Relaxed structures from a DFT study of the etch step (*Si)SiH(OH)2 + HF(g) → *SiH + SiHF(OH)2(g) (HF breaking the last Si-Si back bond) on Si(111), with one H on each top Si atom

They can include metastable forms, forms that only their symmetry keeps from distorting, and reference structures, such as a clean host or a free molecule. Many lattices were held, and may come from another functional. Learned potentials proposed many of the starting structures, and made any amorphous part.

A slab (1 F, 21 H, 2 O and 55 Si atoms), relaxed in r2SCAN+rVV10 with the first 27 atoms held:
79
Lattice="11.531 0 0 -5.7655 9.9861 0 0 0 27.5" pbc="T T F"
H 1.922 1.11 6
H 5.765 1.11 6
H 9.609 1.11 6
H 0 4.438 6
H 3.844 4.438 6
H 7.687 4.438 6
H -1.922 7.767 6
H 1.922 7.767 6
H 5.766 7.767 6
Si 1.922 1.11 7.496
Si 5.765 1.11 7.496
Si 9.609 1.11 7.496
Si 0 4.438 7.496
Si 3.844 4.438 7.496
Si 7.687 4.438 7.496
Si -1.922 7.767 7.496
Si 1.922 7.767 7.496
Si 5.766 7.767 7.496
Si 0 0 8.28
Si 3.844 0 8.28
Si 7.687 0 8.28
Si -1.922 3.329 8.28
Si 1.922 3.329 8.28
Si 5.766 3.329 8.28
Si -3.844 6.657 8.28
Si 0 6.657 8.28
Si 3.844 6.657 8.28
Si 0 0 10.626
Si 3.846 0.001 10.627
Si 7.687 0.002 10.628
Si 1.923 3.327 10.628
Si 5.765 3.329 10.631
Si 9.608 3.327 10.628
Si 0.001 6.658 10.624
Si 3.844 6.657 10.629
Si 7.686 6.656 10.628
Si 0.001 2.218 11.412
Si 3.845 2.218 11.419
Si 7.687 2.219 11.42
Si -1.92 5.548 11.405
Si 1.921 5.546 11.408
Si 5.765 5.548 11.421
Si -3.841 8.877 11.407
Si 0.002 8.875 11.411
Si 3.844 8.877 11.412
Si 0.001 2.218 13.762
Si 3.847 2.216 13.77
Si 7.683 2.216 13.774
Si -1.92 5.548 13.751
Si 1.921 5.546 13.755
Si 5.761 5.54 13.777
Si -3.835 8.879 13.755
Si 0.002 8.876 13.759
Si 3.838 8.877 13.762
Si 1.923 1.109 14.524
Si 5.765 1.101 14.536
Si 9.611 1.109 14.525
Si -0.001 4.438 14.519
Si 3.832 4.434 14.532
Si 7.696 4.44 14.521
Si -1.918 7.763 14.52
Si 1.92 7.761 14.524
Si 5.771 7.772 14.503
H 1.918 1.101 16.019
H 5.764 1.074 16.028
H 9.616 1.106 16.021
H -0.003 4.442 16.014
H 3.799 4.442 16.022
H 7.73 4.464 16.014
H -1.924 7.76 16.015
H 1.921 7.76 16.019
H 5.786 7.812 16.004
H 5.725 6.363 17.284
F 5.788 3.29 17.608
O 5.289 5.873 17.99
Si 5.967 4.537 18.592
H 8.149 4.029 18.83
O 7.561 4.786 18.798
H 5.248 4.206 19.825

A slab (1 F, 21 H, 2 O and 55 Si atoms), relaxed in r2SCAN+rVV10 with the first 27 atoms held:
79
Lattice="11.531 0 0 -5.7655 9.9861 0 0 0 27.5" pbc="T T F"
H 1.922 1.11 6
H 5.765 1.11 6
H 9.609 1.11 6
H 0 4.438 6
H 3.844 4.438 6
H 7.687 4.438 6
H -1.922 7.767 6
H 1.922 7.767 6
H 5.766 7.767 6
Si 1.922 1.11 7.496
Si 5.765 1.11 7.496
Si 9.609 1.11 7.496
Si 0 4.438 7.496
Si 3.844 4.438 7.496
Si 7.687 4.438 7.496
Si -1.922 7.767 7.496
Si 1.922 7.767 7.496
Si 5.766 7.767 7.496
Si 0 0 8.28
Si 3.844 0 8.28
Si 7.687 0 8.28
Si -1.922 3.329 8.28
Si 1.922 3.329 8.28
Si 5.766 3.329 8.28
Si -3.844 6.657 8.28
Si 0 6.657 8.28
Si 3.844 6.657 8.28
Si 0.002 0.002 10.626
Si 7.686 0.001 10.627
Si -1.921 3.328 10.628
Si 1.923 3.33 10.63
Si 5.765 3.326 10.629
Si -3.842 6.657 10.626
Si 0.001 6.657 10.629
Si 3.842 6.656 10.629
Si -1.923 9.985 10.627
Si 0.002 2.22 11.415
Si 3.843 2.216 11.414
Si 7.689 2.219 11.416
Si -1.92 5.547 11.412
Si 1.922 5.548 11.423
Si 5.768 5.547 11.406
Si -3.844 8.874 11.413
Si -0.001 8.877 11.41
Si 3.846 8.878 11.405
Si 0.006 2.219 13.766
Si 3.844 2.215 13.763
Si 7.689 2.218 13.768
Si -1.917 5.547 13.761
Si 1.925 5.548 13.778
Si 5.767 5.538 13.753
Si -3.834 8.878 13.765
Si -0.002 8.878 13.758
Si 3.841 8.882 13.751
Si 1.924 1.108 14.536
Si 5.767 1.107 14.528
Si 9.615 1.111 14.524
Si 0 4.436 14.534
Si 3.849 4.432 14.533
Si 7.694 4.439 14.524
Si -1.916 7.763 14.529
Si 1.922 7.777 14.52
Si 5.764 7.764 14.498
H 1.923 1.096 16.028
H 5.768 1.096 16.022
H 9.617 1.101 16.019
H -0.026 4.436 16.027
H 7.692 4.448 16.019
H -1.914 7.763 16.023
H 1.929 7.819 16.011
H 5.752 7.76 16.003
Si 3.897 4.387 16.879
H 4.402 6.624 17.04
H 5.101 3.682 17.375
O 2.601 3.643 17.525
O 3.854 5.955 17.468
H 1.809 4.188 17.642
H 2.276 6.272 17.853
F 1.341 6.134 17.969

A slab (1 F, 21 H, 2 O and 55 Si atoms), relaxed in r2SCAN+rVV10 with the first 27 atoms held:
79
Lattice="11.531 0 0 -5.7655 9.9861 0 0 0 27.5" pbc="T T F"
H 1.922 1.11 6
H 5.765 1.11 6
H 9.609 1.11 6
H 0 4.438 6
H 3.844 4.438 6
H 7.687 4.438 6
H -1.922 7.767 6
H 1.922 7.767 6
H 5.766 7.767 6
Si 1.922 1.11 7.496
Si 5.765 1.11 7.496
Si 9.609 1.11 7.496
Si 0 4.438 7.496
Si 3.844 4.438 7.496
Si 7.687 4.438 7.496
Si -1.922 7.767 7.496
Si 1.922 7.767 7.496
Si 5.766 7.767 7.496
Si 0 0 8.28
Si 3.844 0 8.28
Si 7.687 0 8.28
Si -1.922 3.329 8.28
Si 1.922 3.329 8.28
Si 5.766 3.329 8.28
Si -3.844 6.657 8.28
Si 0 6.657 8.28
Si 3.844 6.657 8.28
Si -1.923 3.33 10.627
Si 1.922 3.332 10.629
Si 5.767 3.331 10.628
Si -3.844 6.659 10.627
Si 0.001 6.654 10.629
Si 3.841 6.655 10.63
Si -1.92 9.985 10.628
Si 1.922 9.985 10.628
Si 5.766 9.983 10.624
Si 0 2.215 11.403
Si 3.845 2.219 11.407
Si 7.688 2.219 11.412
Si -1.924 5.549 11.412
Si 1.921 5.547 11.428
Si 5.767 5.55 11.413
Si -3.843 8.878 11.414
Si 0.001 8.873 11.413
Si 3.845 8.875 11.411
Si -0.006 2.22 13.747
Si 3.844 2.226 13.756
Si 7.695 2.223 13.763
Si -1.926 5.548 13.761
Si 1.918 5.546 13.784
Si 5.766 5.547 13.761
Si -3.841 8.871 13.765
Si 0.002 8.86 13.763
Si 3.841 8.872 13.758
Si 1.919 1.113 14.508
Si 5.769 1.101 14.494
Si 9.613 1.103 14.521
Si -0.012 4.429 14.523
Si 3.847 4.44 14.542
Si 7.687 4.44 14.53
Si -1.922 7.763 14.534
Si 1.928 7.768 14.544
Si 5.764 7.767 14.524
H 1.919 1.14 16.011
H 5.775 1.08 15.997
H 9.621 1.109 16.016
H -0.059 4.386 16.012
H 7.687 4.437 16.024
H -1.926 7.767 16.027
H 1.939 7.791 16.035
H 5.767 7.775 16.018
Si 3.908 4.431 16.892
H 5.254 2.607 16.951
H 1.994 3.231 17.254
O 5.057 3.411 17.445
O 2.402 4.066 17.508
H 4.173 5.76 17.474
H 1.349 5.34 17.727
F 0.792 6.105 17.753

A slab (1 F, 21 H, 2 O and 55 Si atoms), relaxed in r2SCAN+rVV10 with the first 27 atoms held:
79
Lattice="11.531 0 0 -5.7655 9.9861 0 0 0 27.5" pbc="T T F"
H 1.922 1.11 6
H 5.765 1.11 6
H 9.609 1.11 6
H 0 4.438 6
H 3.844 4.438 6
H 7.687 4.438 6
H -1.922 7.767 6
H 1.922 7.767 6
H 5.766 7.767 6
Si 1.922 1.11 7.496
Si 5.765 1.11 7.496
Si 9.609 1.11 7.496
Si 0 4.438 7.496
Si 3.844 4.438 7.496
Si 7.687 4.438 7.496
Si -1.922 7.767 7.496
Si 1.922 7.767 7.496
Si 5.766 7.767 7.496
Si 0 0 8.28
Si 3.844 0 8.28
Si 7.687 0 8.28
Si -1.922 3.329 8.28
Si 1.922 3.329 8.28
Si 5.766 3.329 8.28
Si -3.844 6.657 8.28
Si 0 6.657 8.28
Si 3.844 6.657 8.28
Si 0.002 0.001 10.627
Si 7.688 0 10.628
Si -1.919 3.33 10.627
Si 1.921 3.332 10.628
Si 5.766 3.329 10.628
Si -3.843 6.656 10.628
Si 0.002 6.658 10.629
Si 3.843 6.656 10.63
Si -1.923 9.982 10.627
Si 0.002 2.219 11.414
Si 3.843 2.215 11.402
Si 7.69 2.22 11.41
Si -1.919 5.548 11.414
Si 1.921 5.549 11.421
Si 5.767 5.547 11.415
Si -3.844 8.873 11.416
Si 0.001 8.878 11.415
Si 3.847 8.876 11.408
Si 3.839 2.217 13.747
Si 0.003 2.223 13.764
Si 7.697 2.224 13.759
Si -1.913 5.548 13.763
Si 1.919 5.547 13.775
Si 5.766 5.537 13.767
Si -3.838 8.87 13.768
Si 0.002 8.872 13.766
Si 3.842 8.878 13.755
Si 1.922 1.105 14.522
Si 5.769 1.114 14.501
Si 9.615 1.108 14.523
Si 0 4.436 14.542
Si 3.841 4.429 14.529
Si 7.699 4.441 14.527
Si -1.916 7.763 14.537
Si 1.928 7.772 14.529
Si 5.762 7.761 14.515
H 1.931 1.106 16.017
H 5.765 1.13 16.003
H 9.609 1.105 16.018
H -0.01 4.432 16.034
H 7.709 4.437 16.021
H -1.916 7.762 16.03
H 1.934 7.811 16.019
H 5.751 7.758 16.017
Si 3.824 4.329 16.873
H 5.617 2.956 17.063
H 4.291 6.509 17.345
H 2.64 3.593 17.37
O 5.234 3.744 17.461
O 3.629 5.836 17.537
H 2.025 6.228 17.858
F 1.088 6.312 17.936

A slab (1 F, 21 H, 2 O and 55 Si atoms), relaxed in r2SCAN+rVV10 with the first 27 atoms held:
79
Lattice="11.531 0 0 -5.7655 9.9861 0 0 0 27.5" pbc="T T F"
H 1.922 1.11 6
H 5.765 1.11 6
H 9.609 1.11 6
H 0 4.438 6
H 3.844 4.438 6
H 7.687 4.438 6
H -1.922 7.767 6
H 1.922 7.767 6
H 5.766 7.767 6
Si 1.922 1.11 7.496
Si 5.765 1.11 7.496
Si 9.609 1.11 7.496
Si 0 4.438 7.496
Si 3.844 4.438 7.496
Si 7.687 4.438 7.496
Si -1.922 7.767 7.496
Si 1.922 7.767 7.496
Si 5.766 7.767 7.496
Si 0 0 8.28
Si 3.844 0 8.28
Si 7.687 0 8.28
Si -1.922 3.329 8.28
Si 1.922 3.329 8.28
Si 5.766 3.329 8.28
Si -3.844 6.657 8.28
Si 0 6.657 8.28
Si 3.844 6.657 8.28
Si 3.845 0.001 10.627
Si 7.687 0.001 10.628
Si 11.528 0 10.627
Si 1.924 3.329 10.63
Si 5.765 3.329 10.631
Si 9.607 3.329 10.628
Si -0.001 6.655 10.624
Si 3.843 6.656 10.629
Si 7.686 6.654 10.627
Si 0 2.22 11.408
Si 3.845 2.216 11.422
Si 7.688 2.219 11.418
Si -1.923 5.548 11.413
Si 1.92 5.549 11.413
Si 5.765 5.548 11.418
Si -3.843 8.876 11.404
Si 0 8.873 11.405
Si 3.842 8.875 11.414
Si 0.005 8.876 13.749
Si -0.011 2.229 13.758
Si 3.861 2.231 13.777
Si 7.689 2.223 13.77
Si -1.926 5.546 13.763
Si 1.928 5.547 13.76
Si 5.759 5.535 13.77
Si -3.836 8.866 13.753
Si 3.836 8.877 13.766
Si 1.921 1.11 14.478
Si 5.778 1.098 14.53
Si 9.61 1.108 14.529
Si 0.002 4.446 14.525
Si 7.688 4.439 14.54
Si -1.912 7.766 14.522
Si 1.917 7.763 14.53
Si 5.766 7.766 14.505
Si 3.835 4.444 14.562
H 1.86 1.096 15.989
H 5.803 1.057 16.019
H 9.617 1.11 16.023
H -0.006 4.438 16.019
H 7.697 4.447 16.033
H -1.917 7.779 16.017
H 1.907 7.772 16.023
H 5.796 7.793 16.006
Si 3.831 4.454 16.917
H 3.021 0.971 17.095
H 4.74 6.518 17.1
O 5.033 3.478 17.442
H 2.517 4.003 17.44
O 4.027 5.983 17.463
H 4.777 2.578 17.688
F 3.683 0.974 17.759

A free molecule (1 F, 3 H, 2 O and 1 Si atoms), relaxed in r2SCAN+rVV10:
7
pbc="F F F"
Si 0.098 -0.021 0.371
H 0.677 0.711 1.501
O 1.313 -0.714 -0.438
H 1.166 -0.99 -1.345
O -0.746 0.908 -0.665
H -1.618 1.215 -0.409
F -0.89 -1.108 0.985
